Crystal record: Ba2SiTeSe3 (P21/m)

This crystal was modelled from Ba2SiSSe3 (P21/m; itself a constructed crystal) by replacing S by Te.

How was it computed?
VASP relaxed the cell in HSE06, with PBE PAW potentials (Si, Se, Te_GW, Ba_sv_GW), a 520 eV cutoff, Gaussian smearing of 0.02 eV, 25% exact exchange screened at 0.2 1/Å, and energies, forces and stresses corrected to twice the k-points along each axis by r2SCAN's change. A copy was also relaxed with r2SCAN (VASP).

Computing times, on virtual CPUs of a shared Intel Xeon server
Method | k-points | One run
HSE06 (VASP) | 3×3×2 | not given
r2SCAN (VASP) | 4×4×3 | not given
GLLB-SC (GPAW) | 4×4×3 | 6.6 min on 2 CPUs
OFR2 (VASP) | 4×4×3 | not given
HSE12 (VASP) | 3×2×2 | not given
One run is the wall time to compute the 14-atom cell from scratch, at fixed geometry with those k-points, plus any analysis of its bands, orbitals and charges, which differs between methods. Semilocal runs correct the energies, forces and stresses of HSE06 (VASP) for a coarse k-mesh, and a single run's time leaves them out.

Spin-orbit coupling is left out of the properties listed below, though the crystal holds Te. The HSE06 k-mesh is coarse, which can put its gap about 0.05 eV off.

What does the calculation predict?
Property | Method and value
Band gap (eV) | HSE06 gives 2.73, r2SCAN gives 2.26
Formation energy (eV/atom) | HSE06 gives −1.564, r2SCAN gives −1.618
Volume per atom (Å³) | HSE06 gives 32.38, r2SCAN gives 32.45

In HSE06 the gap is direct; the valence edge is mainly Te p and Se p. GLLB-SC in the program GPAW disagrees on the band gap, giving 3.50 eV.

What is known of its stability?
At 0 K, the machine-learned potential SevenNet-l3i5+D3(BJ) finds no imaginary vibration in a supercell of 56 atoms.

Where are the atoms?
The crystal is monoclinic (P21/m). Its primitive cell in POSCAR format:
Ba2SiTeSe3
1.0
7.1446 0 0.0619
0 7.1425 0
-2.9268 0 8.8579
Si Te Se Ba
2 2 6 4
Direct
0.7099 0.25 0.7811
0.2901 0.75 0.2189
0.8581 0.25 0.0627
0.1419 0.75 0.9373
0.9197 0.25 0.6421
0.0803 0.75 0.3579
0.5073 0.5007 0.7275
0.4927 0.4993 0.2725
0.4927 0.0007 0.2725
0.5073 0.9993 0.7275
0.2284 0.25 0.4357
0.7716 0.75 0.5643
0.2955 0.25 0.9545
0.7045 0.75 0.0455